Relaxed structures: Fm-3m KBr(100) on F-43m YPtSb(100)

2 cells of KBr(100) on 2 of YPtSb(100), with [010] along [001]; the film is strained by +0.3% and +0.3% in the plane and +0.2% along its normal. The learned potential PET-MAD placed the film on the substrate, for up to three pairs of terminations. DFT then relaxed up to 6 Å on each side of the interface, with the rest of the substrate held and the rest of the film rigid, and the same atoms of each slab alone.

The interface (12 Br, 12 K, 14 Pt, 14 Sb and 14 Y atoms), relaxed in r2SCAN+rVV10:
66
Lattice="4.6425 4.6425 0 -4.6425 4.6425 0 0 0 53.76" pbc="T T F"
Pt 0.003 2.327 6.625
Sb -2.248 6.967 7.712
Sb 2.256 6.968 7.707
Y 0.005 4.763 7.767
Y 0.004 9.173 7.766
Pt -2.323 4.646 9.389
Pt 2.321 4.645 9.39
Y -2.32 2.324 11.032
Y 2.325 2.325 11.034
Sb -4.639 4.644 11.03
Sb 0.003 4.645 11.03
Pt 0 2.321 12.657
Pt 0 6.964 12.657
Y 0 0 14.298
Sb -2.321 2.321 14.298
Sb 2.321 2.321 14.298
Y 0 4.643 14.298
Pt -2.321 4.643 15.939
Pt 2.321 4.643 15.939
Sb 0 0 17.581
Y -2.321 2.321 17.581
Y 2.321 2.321 17.581
Sb 0 4.643 17.581
Pt 0 2.321 19.222
Pt 0 6.964 19.222
Y 0 0 20.864
Sb -2.321 2.321 20.864
Sb 2.321 2.321 20.864
Y 0 4.643 20.864
Pt -2.321 4.643 22.505
Pt 2.321 4.643 22.505
Y -2.324 2.329 24.132
Y -2.324 6.955 24.132
Sb 0.004 4.643 24.153
Sb 4.635 4.643 24.153
Pt -0.003 2.321 25.759
Pt -0.003 6.964 25.759
Sb 2.317 2.378 27.376
Sb 2.317 6.907 27.376
Y 0.157 4.643 27.461
Y 4.476 4.643 27.461
Pt -2.326 4.643 28.485
Br 0.078 4.642 30.665
Br 4.537 4.645 30.662
K -2.338 2.34 30.846
K -2.334 6.947 30.845
K -0.028 4.645 34.01
K 4.577 4.647 34.01
Br 2.275 2.306 34.06
Br 2.273 6.986 34.06
K 2.263 2.319 37.303
Br -0.059 4.64 37.303
Br 4.584 4.64 37.303
K 2.263 6.962 37.303
Br 2.263 2.319 40.582
K -0.059 4.64 40.582
K 4.584 4.64 40.582
Br 2.263 6.962 40.582
K 2.274 2.327 43.867
Br -0.063 4.639 43.856
Br 4.579 4.639 43.856
K 2.274 6.97 43.867
Br 2.263 2.317 47.14
K -0.058 4.64 47.124
K 4.585 4.64 47.124
Br 2.263 6.96 47.14

The strained slab of Fm-3m KBr(100) alone (12 Br and 12 K atoms), relaxed in r2SCAN+rVV10:
24
Lattice="4.6425 4.6425 0 -4.6425 4.6425 0 0 0 30.24" pbc="T T F"
Br -0.087 4.634 6.926
Br 4.556 4.634 6.925
K 2.23 6.956 6.945
K 2.242 2.31 6.955
Br 2.243 2.31 10.211
K -0.082 4.625 10.192
K 4.558 4.644 10.191
Br 2.228 6.955 10.207
K 2.233 2.303 13.477
Br -0.088 4.624 13.477
Br 4.555 4.624 13.477
K 2.233 6.945 13.477
Br 2.233 2.303 16.757
K -0.088 4.624 16.757
K 4.555 4.624 16.757
Br 2.233 6.945 16.757
K 2.245 2.311 20.041
Br -0.093 4.623 20.03
Br 4.55 4.623 20.03
K 2.245 6.954 20.041
Br 2.233 2.301 23.315
K -0.087 4.624 23.299
K 4.556 4.624 23.299
Br 2.233 6.943 23.315
